Relaxed surfaces of VAlCr (P3m1)

Miller indices refer to the conventional cell with roughly a = 4.3 Å, c = 5.3 Å. A slab's termination, or an adsorbate's site, needn't be the most stable one. Unless it was free, the lattice is the bulk crystal's, which may come from another functional.

A (01-12) slab (20 Al, 20 Cr and 20 V atoms), relaxed in r2SCAN with the first 12 atoms held:
60
Lattice="4.3046 0 0 0 18.3196 0 0 0 23.3106" pbc="T T F"
Cr 0 7.645 11.611
Cr 0 16.805 11.611
V 0 1.508 11.654
V 2.152 3.03 11.66
Cr 0 4.529 11.699
Al 2.152 6.07 11.68
Al 2.152 9.142 11.653
V 0 10.668 11.654
V 2.152 12.19 11.66
Cr 0 13.689 11.699
Al 2.152 15.229 11.68
Al 2.152 18.302 11.653
Al 2.152 3.049 7.123
Al 2.152 12.209 7.123
Al 2.152 0.041 7.216
Al 2.152 9.201 7.216
Cr 0 1.537 7.448
V 0 4.59 7.36
V 2.152 6.025 7.431
Cr 0 7.64 7.443
Cr 0 10.696 7.448
V 0 13.75 7.36
V 2.152 15.185 7.431
Cr 0 16.8 7.443
V 2.152 7.651 9.433
V 2.152 16.811 9.433
Cr 2.152 1.513 9.517
Al 0 3.058 9.534
Cr 2.152 4.581 9.46
Al 0 6.086 9.502
V 0 9.149 9.531
Cr 2.152 10.672 9.517
Al 0 12.218 9.534
Cr 2.152 13.741 9.46
Al 0 15.246 9.502
V 0 18.309 9.531
Cr 2.152 1.513 13.774
Al 0 3.011 13.805
V 2.152 4.563 13.819
Al 0 9.087 13.821
Cr 2.152 10.673 13.774
Al 0 12.171 13.805
V 2.152 13.723 13.819
Al 0 18.247 13.821
V 0 6.035 13.874
Cr 2.152 7.568 13.867
V 0 15.195 13.874
Cr 2.152 16.728 13.867
Cr 0 1.425 15.927
Cr 0 4.501 15.907
V 0 7.558 15.91
Cr 0 10.585 15.927
Cr 0 13.661 15.907
V 0 16.718 15.91
V 2.152 8.95 15.956
V 2.152 18.109 15.956
Al 2.152 2.939 16.11
Al 2.152 6.044 16.133
Al 2.152 12.099 16.11
Al 2.152 15.204 16.133

A (10-11) slab (16 Al, 16 Cr and 16 V atoms), relaxed in r2SCAN with the first 24 atoms held:
48
Lattice="4.3046 0 0 0 12.994 0 0 0 25.2791" pbc="T T F"
Cr 2.152 4.326 10.333
Cr 0 10.823 10.333
Cr 2.152 0.084 10.395
V 0 2.206 10.365
Cr 0 6.581 10.395
V 2.152 8.703 10.365
Al 0 0.055 11.893
V 2.152 2.214 11.888
Al 0 4.359 11.874
Al 2.152 6.552 11.893
V 0 8.711 11.888
Al 2.152 10.856 11.874
V 2.152 0.067 13.418
Cr 0 2.187 13.386
Cr 2.152 4.442 13.449
V 0 6.564 13.418
Cr 2.152 8.684 13.386
Cr 0 10.939 13.449
V 0 0.075 14.941
Al 2.152 2.22 14.927
Al 0 4.413 14.946
V 2.152 6.572 14.941
Al 0 8.717 14.927
Al 2.152 10.91 14.946
Cr 0 2.215 7.323
Cr 0 6.455 7.304
Cr 2.152 8.712 7.323
Cr 2.152 12.952 7.304
V 2.152 4.351 7.394
V 0 10.848 7.394
Al 0 0.009 8.84
Al 2.152 2.179 8.825
V 0 4.329 8.811
Al 2.152 6.506 8.84
Al 0 8.676 8.825
V 2.152 10.826 8.811
Cr 2.152 0.09 16.425
Cr 0 2.271 16.442
Cr 0 6.587 16.425
Cr 2.152 8.768 16.442
V 2.152 4.477 16.513
V 0 10.974 16.513
V 0 4.453 17.801
V 2.152 10.95 17.801
Al 0 0.091 17.874
Al 2.152 2.304 17.896
Al 2.152 6.588 17.874
Al 0 8.801 17.896

A (11-20) slab (20 Al, 20 Cr and 20 V atoms), relaxed in r2SCAN:
60
Lattice="7.4557 0 0 0 10.6422 0 0 0 23.1692" pbc="T T F"
Al 4.956 1.821 7.125
Al 2.505 3.492 7.125
Al 4.956 7.142 7.125
Al 2.505 8.813 7.125
V 7.377 5.307 7.333
V 7.377 10.628 7.333
Cr 2.481 0.821 7.361
Cr 7.448 2.669 7.36
V 4.955 4.521 7.36
Cr 2.481 6.142 7.361
Cr 7.448 7.99 7.36
V 4.955 9.842 7.36
Cr 6.214 0.847 9.41
Al 6.212 3.554 9.439
V 1.275 4.436 9.388
V 3.743 5.282 9.413
Cr 6.214 6.168 9.41
Al 6.212 8.875 9.439
V 1.275 9.757 9.388
V 3.743 10.603 9.413
Al 1.247 1.746 9.456
Cr 3.735 2.672 9.458
Al 1.247 7.067 9.456
Cr 3.735 7.993 9.458
Cr 2.511 0.841 11.585
Al 4.993 1.749 11.585
Cr 0.01 2.692 11.585
Al 2.487 3.562 11.585
V 4.98 4.463 11.585
V 0.015 5.291 11.585
Cr 2.511 6.162 11.585
Al 4.993 7.07 11.585
Cr 0.01 8.013 11.585
Al 2.487 8.883 11.585
V 4.98 9.784 11.585
V 0.015 10.612 11.585
Al 1.247 1.746 13.713
Cr 3.735 2.672 13.711
Al 6.212 3.554 13.73
Al 1.247 7.067 13.713
Cr 3.735 7.993 13.711
Al 6.212 8.875 13.73
Cr 6.214 0.847 13.759
V 1.275 4.436 13.782
V 3.743 5.282 13.757
Cr 6.214 6.168 13.759
V 1.275 9.757 13.782
V 3.743 10.603 13.757
Cr 2.481 0.821 15.808
Cr 7.448 2.669 15.809
V 4.955 4.521 15.809
V 7.377 5.307 15.836
Cr 2.481 6.142 15.808
Cr 7.448 7.99 15.809
V 4.955 9.842 15.809
V 7.377 10.628 15.836
Al 4.956 1.821 16.044
Al 2.505 3.492 16.044
Al 4.956 7.142 16.044
Al 2.505 8.813 16.044

A (0001) slab (8 Al, 8 Cr and 8 V atoms, net moment 3.7 μB), relaxed in r2SCAN with the first 10 atoms held:
24
Lattice="4.3046 0 0 0 7.4557 0 0 0 25.2022" pbc="T T F"
Cr 0 2.485 10.719
Cr 2.152 6.213 10.719
Al 2.152 1.243 11.63
Al 0 4.97 11.63
Cr 0 0 12.601
Cr 2.152 3.728 12.601
Al 0 2.485 13.437
Al 2.152 6.213 13.437
V 2.152 1.243 14.322
V 0 4.97 14.322
Cr 0 0.036 7.436
Al 2.152 6.001 8.027
Al 0 2.628 8.127
V 2.152 1.151 8.91
V 0 5.058 9.084
V 2.152 3.715 9.618
V 0 0.005 9.854
V 2.152 3.745 15.152
V 0 0.025 15.382
Cr 2.152 6.148 16.005
Cr 0 2.59 16.154
Al 2.152 1.119 16.927
Al 0 5.185 16.979
Cr 2.152 3.707 17.658

A (10-12) slab (20 Al, 20 Cr and 20 V atoms, net moment 5 μB), relaxed in r2SCAN with the first 24 atoms held:
60
Lattice="4.3046 0 0 0 18.3196 0 0 0 25.3879" pbc="T T F"
Al 2.152 2.024 10.909
V 0 6.622 10.935
Al 2.152 11.184 10.909
V 0 15.782 10.935
Cr 2.152 8.631 11.611
Cr 2.152 17.791 11.611
Al 0 4.085 11.658
Al 0 13.245 11.658
Cr 0 1.576 12.421
V 2.152 6.122 12.373
Cr 0 10.736 12.421
V 2.152 15.281 12.373
V 2.152 3.588 13.1
Al 0 8.149 13.075
V 2.152 12.747 13.1
Al 0 17.309 13.075
Al 2.152 1.051 13.824
Cr 0 5.597 13.777
Al 2.152 10.21 13.824
Cr 0 14.757 13.777
V 0 3.087 14.538
V 0 12.247 14.538
Cr 2.152 7.702 14.587
Cr 2.152 16.862 14.587
Cr 2.152 15.077 7.301
Al 0 1.096 7.393
Al 0 10.35 7.388
V 2.152 2.89 8.008
Cr 0 7.81 8.116
V 2.152 12.199 8.064
Cr 0 16.822 8.139
Al 0 14.179 8.578
V 2.152 0.495 8.7
Al 0 5.061 8.732
V 2.152 9.585 8.731
Al 2.152 7.025 9.399
Cr 0 2.594 9.481
Cr 0 11.752 9.501
Al 2.152 16.333 9.536
V 0 0.008 10.167
V 0 9.183 10.184
Cr 2.152 13.791 10.244
Cr 2.152 4.576 10.312
V 0 0.531 15.317
Al 2.152 5.146 15.267
V 0 9.71 15.301
Al 2.152 14.283 15.301
Al 0 7.145 15.95
Cr 2.152 11.758 15.949
Cr 2.152 2.637 15.996
Al 0 16.355 16.099
V 2.152 0.108 16.568
V 2.152 9.267 16.644
Cr 0 13.692 16.572
Cr 0 4.642 16.757
Al 0 1.993 17.299
V 2.152 6.808 17.444
Al 0 11.298 17.35
V 2.152 13.154 17.835
Cr 0 8.624 18.055

A (11-22) slab (28 Al, 28 Cr and 28 V atoms, net moment 3.4 μB), relaxed in r2SCAN with the first 32 atoms held:
84
Lattice="7.4557 0 0 0 13.6884 0 0 0 26.2732" pbc="T T F"
Cr 3.728 0.756 11.237
V 0 4.132 11.2
Cr 3.728 7.6 11.237
V 0 10.976 11.2
Cr 2.485 4.783 11.727
Cr 2.485 11.628 11.727
Al 6.213 1.406 11.763
Al 6.213 8.25 11.763
V 1.243 2.094 12.32
Al 4.97 5.492 12.3
V 1.243 8.938 12.32
Al 4.97 12.336 12.3
V 3.728 2.778 12.873
Cr 0 6.247 12.911
V 3.728 9.622 12.873
Cr 0 13.091 12.911
Al 2.485 0.052 13.436
Cr 6.213 3.43 13.4
Al 2.485 6.897 13.436
Cr 6.213 10.274 13.4
V 4.97 0.74 13.993
Al 1.243 4.138 13.973
V 4.97 7.585 13.993
Al 1.243 10.982 13.973
V 0 1.424 14.546
V 0 8.269 14.546
Cr 3.728 4.893 14.584
Cr 3.728 11.737 14.584
Cr 2.485 2.076 15.073
Al 6.213 5.543 15.11
Cr 2.485 8.92 15.073
Al 6.213 12.387 15.11
Al 1.111 9.436 7.411
V 4.644 12.886 7.45
V 4.724 6.076 7.471
Cr 3.692 3.463 7.938
V 7.333 6.733 7.918
Cr 3.62 10.303 7.893
V 7.226 13.545 7.98
Al 6.278 4.098 8.267
Al 6.259 10.903 8.277
Cr 2.508 7.483 8.431
Cr 2.458 0.696 8.455
Al 5.03 1.388 8.882
V 1.302 4.791 8.914
Al 5.033 8.26 8.891
V 1.316 11.667 8.858
Cr 0.04 2.102 9.568
V 3.717 5.44 9.564
V 3.696 12.304 9.554
Cr 7.45 8.964 9.688
Cr 6.193 6.18 10.036
Cr 6.184 12.97 10.025
Al 2.499 2.771 10.121
Al 2.482 9.61 10.103
V 5.013 3.481 10.641
Al 1.23 6.817 10.618
V 5 10.319 10.635
Al 1.216 13.659 10.628
Al 4.986 2.817 15.645
Al 4.962 9.645 15.636
V 1.275 6.239 15.731
V 1.257 13.094 15.707
V 3.722 0 16.144
Cr 0.027 3.564 16.128
V 3.775 6.86 16.184
Cr 7.442 10.368 16.154
Cr 6.271 7.582 16.619
Cr 6.161 0.702 16.82
Al 2.457 4.128 16.945
Al 2.419 10.956 16.898
V 4.906 11.719 17.334
V 4.984 4.905 17.421
Al 1.183 1.534 17.452
Al 1.163 8.374 17.457
Cr 3.849 2.045 17.85
V 7.371 5.55 17.829
V 0.023 12.26 17.794
Cr 3.77 8.9 17.852
Al 6.349 2.883 18.349
Cr 2.653 6.359 18.324
Cr 2.661 13.17 18.293
Al 6.233 9.64 18.368
Al 5.243 7.021 18.923

A (11-21) slab (24 Al, 24 Cr and 24 V atoms), relaxed in r2SCAN with the first 28 atoms held:
72
Lattice="7.4557 0 0 0 11.4798 0 0 0 26.1997" pbc="T T F"
Al 6.213 0.87 10.939
Al 2.485 6.609 10.939
V 1.243 1.69 11.27
V 4.97 7.43 11.27
V 3.728 2.506 11.6
V 0 8.245 11.6
Cr 6.213 3.283 11.915
Cr 2.485 9.022 11.915
Al 1.243 4.127 12.256
Al 4.97 9.867 12.256
Cr 3.728 5.027 12.62
Cr 0 10.767 12.62
Al 2.485 0.062 12.934
Al 6.213 5.802 12.934
V 4.97 0.883 13.266
V 1.243 6.623 13.266
V 0 1.698 13.596
V 3.728 7.438 13.596
Cr 2.485 2.475 13.91
Cr 6.213 8.215 13.91
Al 4.97 3.32 14.252
Al 1.243 9.06 14.252
Cr 0 4.22 14.616
Cr 3.728 9.96 14.616
Al 2.485 4.995 14.929
Al 6.213 10.735 14.929
V 1.243 0.076 15.261
V 4.97 5.816 15.261
V 0.919 3.211 7.475
V 4.647 8.951 7.475
V 3.437 4.064 7.809
V 7.165 9.804 7.809
Cr 6.124 4.843 8.016
Cr 2.396 10.583 8.016
Al 4.957 0.017 8.17
Al 1.229 5.756 8.17
Cr 7.446 0.869 8.651
Cr 3.719 6.609 8.651
Al 2.554 1.65 8.855
Al 6.282 7.39 8.855
V 5.062 2.537 9.211
V 1.334 8.277 9.211
V 7.452 3.287 9.666
V 3.725 9.026 9.666
Cr 2.457 4.065 9.933
Cr 6.185 9.805 9.933
Al 4.928 4.926 10.296
Al 1.201 10.666 10.296
Cr 3.729 0.07 10.635
Cr 0.002 5.81 10.635
V 3.736 0.845 15.591
V 0.008 6.585 15.591
Cr 6.224 1.677 15.909
Cr 2.496 7.417 15.909
Al 1.242 2.543 16.203
Al 4.97 8.283 16.203
Cr 3.72 3.365 16.442
Cr 7.448 9.105 16.442
Al 6.119 4.182 17.071
Al 2.391 9.922 17.071
V 1.205 5.022 17.311
V 4.933 10.762 17.311
V 7.359 0.031 17.589
V 3.631 5.771 17.589
Cr 2.496 0.949 17.862
Cr 6.224 6.689 17.862
Al 4.987 1.811 18.297
Al 1.26 7.55 18.297
Cr 0.155 2.545 18.51
Cr 3.883 8.285 18.51
Al 2.68 3.4 18.823
Al 6.408 9.14 18.823
